Relaxed structures from a DFT study of CH4 adsorbed on Hf/N-terminated HfN(100)

They can include metastable forms and reference structures, such as a clean host or a free molecule. Learned potentials proposed many of the starting structures, and made any amorphous part.

A slab (CH4Hf40N40), relaxed in rev-vdW-DF2 with the first 40 atoms held:
85
Lattice="10.1277 0 0 0 10.1277 0 0 0 25" pbc="T T F"
N 0.01 0 6
Hf 5.074 0 6
N 3.048 1.013 6
Hf 8.112 1.013 6
Hf 1.023 2.026 6
N 6.087 2.026 6
Hf 4.061 3.038 6
N 9.125 3.038 6
N 2.035 4.051 6
Hf 7.099 4.051 6
Hf 0.01 5.064 6
N 5.074 5.064 6
Hf 3.048 6.077 6
N 8.112 6.077 6
N 1.023 7.089 6
Hf 6.087 7.089 6
N 4.061 8.102 6
Hf 9.125 8.102 6
Hf 2.035 9.115 6
N 7.099 9.115 6
Hf 0.01 0 8.265
N 5.074 0 8.265
Hf 3.048 1.013 8.265
N 8.112 1.013 8.265
N 1.023 2.026 8.265
Hf 6.087 2.026 8.265
N 4.061 3.038 8.265
Hf 9.125 3.038 8.265
Hf 2.035 4.051 8.265
N 7.099 4.051 8.265
N 0.01 5.064 8.265
Hf 5.074 5.064 8.265
N 3.048 6.077 8.265
Hf 8.112 6.077 8.265
Hf 1.023 7.089 8.265
N 6.087 7.089 8.265
Hf 4.061 8.102 8.265
N 9.125 8.102 8.265
N 2.035 9.115 8.265
Hf 7.099 9.115 8.265
Hf 8.112 1.013 10.529
Hf 1.025 2.027 10.529
Hf 4.062 3.037 10.529
Hf 7.103 4.057 10.536
Hf 0.004 5.067 10.535
Hf 3.049 6.077 10.529
N 8.112 6.077 10.54
Hf 6.092 7.087 10.535
Hf 9.122 8.096 10.536
Hf 2.034 9.117 10.529
Hf 5.072 10.127 10.529
N 3.048 1.013 10.556
N 6.088 2.027 10.556
N 9.126 3.037 10.552
N 2.035 4.053 10.556
N 5.073 5.063 10.552
N 1.024 7.09 10.552
N 4.062 8.101 10.556
N 7.099 9.116 10.552
N 0.008 10.126 10.556
Hf 0.011 0.001 12.714
Hf 3.048 1.013 12.715
Hf 6.086 2.024 12.714
Hf 9.127 3.035 12.709
Hf 2.036 4.05 12.714
Hf 5.07 5.065 12.709
Hf 8.113 6.077 12.72
Hf 1.027 7.089 12.709
Hf 4.061 8.103 12.714
Hf 7.098 9.118 12.709
N 8.112 1.013 12.849
N 4.061 3.039 12.85
N 2.036 9.114 12.85
N 5.074 0.001 12.85
N 1.023 2.025 12.85
N 7.098 4.048 12.852
N 0.013 5.063 12.852
N 3.049 6.077 12.85
N 6.084 7.09 12.853
N 9.126 8.105 12.852
H 7.71 5.252 15.154
H 8.526 6.9 15.153
C 8.149 6.061 15.763
H 8.987 5.647 16.337
H 7.37 6.447 16.432

A slab (CH4Hf40N40), relaxed in rev-vdW-DF2 with the first 40 atoms held:
85
Lattice="10.1277 0 0 0 10.1277 0 0 0 25" pbc="T T F"
N 0.01 0 6
Hf 5.074 0 6
N 3.048 1.013 6
Hf 8.112 1.013 6
Hf 1.023 2.026 6
N 6.087 2.026 6
Hf 4.061 3.038 6
N 9.125 3.038 6
N 2.035 4.051 6
Hf 7.099 4.051 6
Hf 0.01 5.064 6
N 5.074 5.064 6
Hf 3.048 6.077 6
N 8.112 6.077 6
N 1.023 7.089 6
Hf 6.087 7.089 6
N 4.061 8.102 6
Hf 9.125 8.102 6
Hf 2.035 9.115 6
N 7.099 9.115 6
Hf 0.01 0 8.265
N 5.074 0 8.265
Hf 3.048 1.013 8.265
N 8.112 1.013 8.265
N 1.023 2.026 8.265
Hf 6.087 2.026 8.265
N 4.061 3.038 8.265
Hf 9.125 3.038 8.265
Hf 2.035 4.051 8.265
N 7.099 4.051 8.265
N 0.01 5.064 8.265
Hf 5.074 5.064 8.265
N 3.048 6.077 8.265
Hf 8.112 6.077 8.265
Hf 1.023 7.089 8.265
N 6.087 7.089 8.265
Hf 4.061 8.102 8.265
N 9.125 8.102 8.265
N 2.035 9.115 8.265
Hf 7.099 9.115 8.265
Hf 5.074 0 10.529
Hf 8.114 1.014 10.529
Hf 1.024 2.024 10.529
Hf 4.064 3.044 10.536
Hf 7.094 4.054 10.535
Hf 0.01 5.064 10.529
N 5.074 5.064 10.54
Hf 3.054 6.074 10.535
Hf 6.084 7.083 10.536
Hf 9.124 8.104 10.529
Hf 2.034 9.114 10.529
N 0.01 0 10.556
N 3.05 1.014 10.556
N 6.087 2.025 10.552
N 9.124 3.04 10.556
N 2.035 4.05 10.552
N 8.113 6.077 10.552
N 1.024 7.088 10.556
N 4.061 8.103 10.552
N 7.098 9.114 10.556
Hf 0.01 0 12.715
Hf 3.047 1.012 12.714
Hf 6.089 2.022 12.709
Hf 9.125 3.037 12.714
Hf 2.031 4.052 12.709
Hf 5.074 5.064 12.72
Hf 8.117 6.076 12.709
Hf 1.022 7.09 12.714
Hf 4.059 8.105 12.709
Hf 7.101 9.116 12.714
N 5.074 0 12.849
N 1.022 2.026 12.85
N 9.126 8.102 12.85
N 8.112 1.012 12.85
N 4.06 3.035 12.852
N 7.102 4.05 12.852
N 0.01 5.064 12.85
N 3.046 6.077 12.853
N 6.088 7.092 12.852
N 2.036 9.116 12.85
H 4.651 4.248 15.154
H 5.513 5.872 15.155
C 5.088 5.057 15.765
H 5.891 4.63 16.378
H 4.296 5.477 16.397

A slab (CH4Hf40N40), relaxed in rev-vdW-DF2 with the first 40 atoms held:
85
Lattice="10.1277 0 0 0 10.1277 0 0 0 25" pbc="T T F"
N 0.01 0 6
Hf 5.074 0 6
N 3.048 1.013 6
Hf 8.112 1.013 6
Hf 1.023 2.026 6
N 6.087 2.026 6
Hf 4.061 3.038 6
N 9.125 3.038 6
N 2.035 4.051 6
Hf 7.099 4.051 6
Hf 0.01 5.064 6
N 5.074 5.064 6
Hf 3.048 6.077 6
N 8.112 6.077 6
N 1.023 7.089 6
Hf 6.087 7.089 6
N 4.061 8.102 6
Hf 9.125 8.102 6
Hf 2.035 9.115 6
N 7.099 9.115 6
Hf 0.01 0 8.265
N 5.074 0 8.265
Hf 3.048 1.013 8.265
N 8.112 1.013 8.265
N 1.023 2.026 8.265
Hf 6.087 2.026 8.265
N 4.061 3.038 8.265
Hf 9.125 3.038 8.265
Hf 2.035 4.051 8.265
N 7.099 4.051 8.265
N 0.01 5.064 8.265
Hf 5.074 5.064 8.265
N 3.048 6.077 8.265
Hf 8.112 6.077 8.265
Hf 1.023 7.089 8.265
N 6.087 7.089 8.265
Hf 4.061 8.102 8.265
N 9.125 8.102 8.265
N 2.035 9.115 8.265
Hf 7.099 9.115 8.265
Hf 5.068 0.003 10.536
N 3.048 1.013 10.54
Hf 8.112 1.013 10.529
Hf 1.029 2.022 10.536
Hf 4.058 3.033 10.535
Hf 7.098 4.053 10.529
Hf 0.008 5.063 10.529
Hf 3.048 6.077 10.529
Hf 6.088 7.091 10.529
Hf 9.126 8.101 10.529
Hf 2.038 9.121 10.535
N 0.009 -0.001 10.552
N 6.088 2.026 10.552
N 9.126 3.037 10.556
N 2.035 4.052 10.552
N 5.072 5.063 10.556
N 8.112 6.077 10.556
N 1.024 7.09 10.556
N 4.062 8.101 10.552
N 7.098 9.117 10.556
Hf 3.049 1.013 12.72
Hf 6.09 2.027 12.709
Hf 9.124 3.04 12.714
Hf 2.036 4.055 12.709
Hf 5.075 5.064 12.714
Hf 8.112 6.077 12.715
Hf 1.022 7.089 12.714
Hf 4.06 8.098 12.709
Hf 7.101 9.114 12.714
Hf 0.007 10.126 12.709
N 8.112 1.013 12.849
N 0.011 5.065 12.85
N 6.086 7.089 12.849
N 1.02 2.027 12.852
N 4.062 3.041 12.853
N 7.1 4.051 12.85
N 3.048 6.077 12.85
N 9.124 8.103 12.85
N 2.035 9.113 12.852
N 5.077 10.127 12.852
H 3.874 0.607 15.15
H 2.23 1.43 15.153
C 3.051 1.015 15.763
H 2.647 0.204 16.381
H 3.456 1.819 16.388

A slab (CH4Hf40N40), relaxed in rev-vdW-DF2 with the first 40 atoms held:
85
Lattice="10.1277 0 0 0 10.1277 0 0 0 25" pbc="T T F"
N 0.01 0 6
Hf 5.074 0 6
N 3.048 1.013 6
Hf 8.112 1.013 6
Hf 1.023 2.026 6
N 6.087 2.026 6
Hf 4.061 3.038 6
N 9.125 3.038 6
N 2.035 4.051 6
Hf 7.099 4.051 6
Hf 0.01 5.064 6
N 5.074 5.064 6
Hf 3.048 6.077 6
N 8.112 6.077 6
N 1.023 7.089 6
Hf 6.087 7.089 6
N 4.061 8.102 6
Hf 9.125 8.102 6
Hf 2.035 9.115 6
N 7.099 9.115 6
Hf 0.01 0 8.265
N 5.074 0 8.265
Hf 3.048 1.013 8.265
N 8.112 1.013 8.265
N 1.023 2.026 8.265
Hf 6.087 2.026 8.265
N 4.061 3.038 8.265
Hf 9.125 3.038 8.265
Hf 2.035 4.051 8.265
N 7.099 4.051 8.265
N 0.01 5.064 8.265
Hf 5.074 5.064 8.265
N 3.048 6.077 8.265
Hf 8.112 6.077 8.265
Hf 1.023 7.089 8.265
N 6.087 7.089 8.265
Hf 4.061 8.102 8.265
N 9.125 8.102 8.265
N 2.035 9.115 8.265
Hf 7.099 9.115 8.265
Hf 5.068 0.003 10.535
N 3.048 1.013 10.54
Hf 8.112 1.013 10.529
Hf 1.028 2.023 10.535
Hf 4.058 3.032 10.536
Hf 7.098 4.053 10.529
Hf 0.008 5.063 10.529
Hf 3.048 6.077 10.529
Hf 6.088 7.09 10.529
Hf 9.126 8.101 10.529
Hf 2.039 9.121 10.536
N 0.009 -0.001 10.552
N 6.088 2.026 10.552
N 9.126 3.037 10.556
N 2.035 4.052 10.552
N 5.072 5.062 10.556
N 8.112 6.077 10.556
N 1.024 7.091 10.556
N 4.062 8.101 10.552
N 7.098 9.117 10.556
Hf 0.006 0.001 12.709
Hf 3.048 1.013 12.72
Hf 6.091 2.025 12.709
Hf 9.125 3.039 12.714
Hf 2.034 4.054 12.709
Hf 5.075 5.065 12.714
Hf 8.112 6.077 12.715
Hf 1.022 7.088 12.714
Hf 4.063 8.099 12.709
Hf 7.1 9.114 12.714
N 7.1 4.051 12.85
N 3.048 6.077 12.849
N 9.124 8.103 12.85
N 5.076 -0.001 12.853
N 8.112 1.013 12.85
N 1.02 2.026 12.853
N 4.062 3.041 12.852
N 0.01 5.065 12.85
N 6.086 7.089 12.85
N 2.034 9.112 12.852
H 2.636 0.192 15.153
H 3.46 1.836 15.152
C 3.043 1.017 15.763
H 3.847 0.615 16.392
H 2.232 1.423 16.378

A slab (CH4Hf40N40), relaxed in rev-vdW-DF2 with the first 40 atoms held:
85
Lattice="10.1277 0 0 0 10.1277 0 0 0 25" pbc="T T F"
N 0.01 0 6
Hf 5.074 0 6
N 3.048 1.013 6
Hf 8.112 1.013 6
Hf 1.023 2.026 6
N 6.087 2.026 6
Hf 4.061 3.038 6
N 9.125 3.038 6
N 2.035 4.051 6
Hf 7.099 4.051 6
Hf 0.01 5.064 6
N 5.074 5.064 6
Hf 3.048 6.077 6
N 8.112 6.077 6
N 1.023 7.089 6
Hf 6.087 7.089 6
N 4.061 8.102 6
Hf 9.125 8.102 6
Hf 2.035 9.115 6
N 7.099 9.115 6
Hf 0.01 0 8.265
N 5.074 0 8.265
Hf 3.048 1.013 8.265
N 8.112 1.013 8.265
N 1.023 2.026 8.265
Hf 6.087 2.026 8.265
N 4.061 3.038 8.265
Hf 9.125 3.038 8.265
Hf 2.035 4.051 8.265
N 7.099 4.051 8.265
N 0.01 5.064 8.265
Hf 5.074 5.064 8.265
N 3.048 6.077 8.265
Hf 8.112 6.077 8.265
Hf 1.023 7.089 8.265
N 6.087 7.089 8.265
Hf 4.061 8.102 8.265
N 9.125 8.102 8.265
N 2.035 9.115 8.265
Hf 7.099 9.115 8.265
Hf 5.073 0.002 10.529
Hf 8.111 1.012 10.529
Hf 1.023 2.026 10.529
Hf 4.063 3.039 10.529
Hf 7.101 4.049 10.529
Hf 0.013 5.07 10.536
Hf 3.043 6.08 10.535
N 1.023 7.089 10.54
Hf 6.087 7.089 10.529
Hf 9.131 8.099 10.535
Hf 2.032 9.109 10.536
N 0.009 0.001 10.552
N 3.047 1.011 10.556
N 6.087 2.026 10.556
N 9.127 3.04 10.556
N 2.036 4.05 10.552
N 5.073 5.065 10.556
N 8.111 6.076 10.552
N 4.062 8.103 10.552
N 7.1 9.114 10.556
Hf 0.008 0.003 12.709
Hf 3.05 1.014 12.714
Hf 6.087 2.026 12.715
Hf 9.124 3.037 12.714
Hf 2.037 4.048 12.709
Hf 5.074 5.063 12.714
Hf 8.108 6.077 12.709
Hf 1.023 7.09 12.72
Hf 4.066 8.102 12.709
Hf 7.099 9.116 12.714
N 5.075 0 12.85
N 1.023 2.026 12.849
N 7.099 4.051 12.85
N 8.113 1.014 12.85
N 4.061 3.038 12.85
N 0.009 5.061 12.852
N 3.051 6.076 12.852
N 6.087 7.089 12.851
N 9.123 8.103 12.853
N 2.037 9.118 12.852
H 1.444 7.904 15.148
H 0.591 6.274 15.152
C 1.022 7.088 15.761
H 1.826 6.67 16.378
H 0.226 7.507 16.388
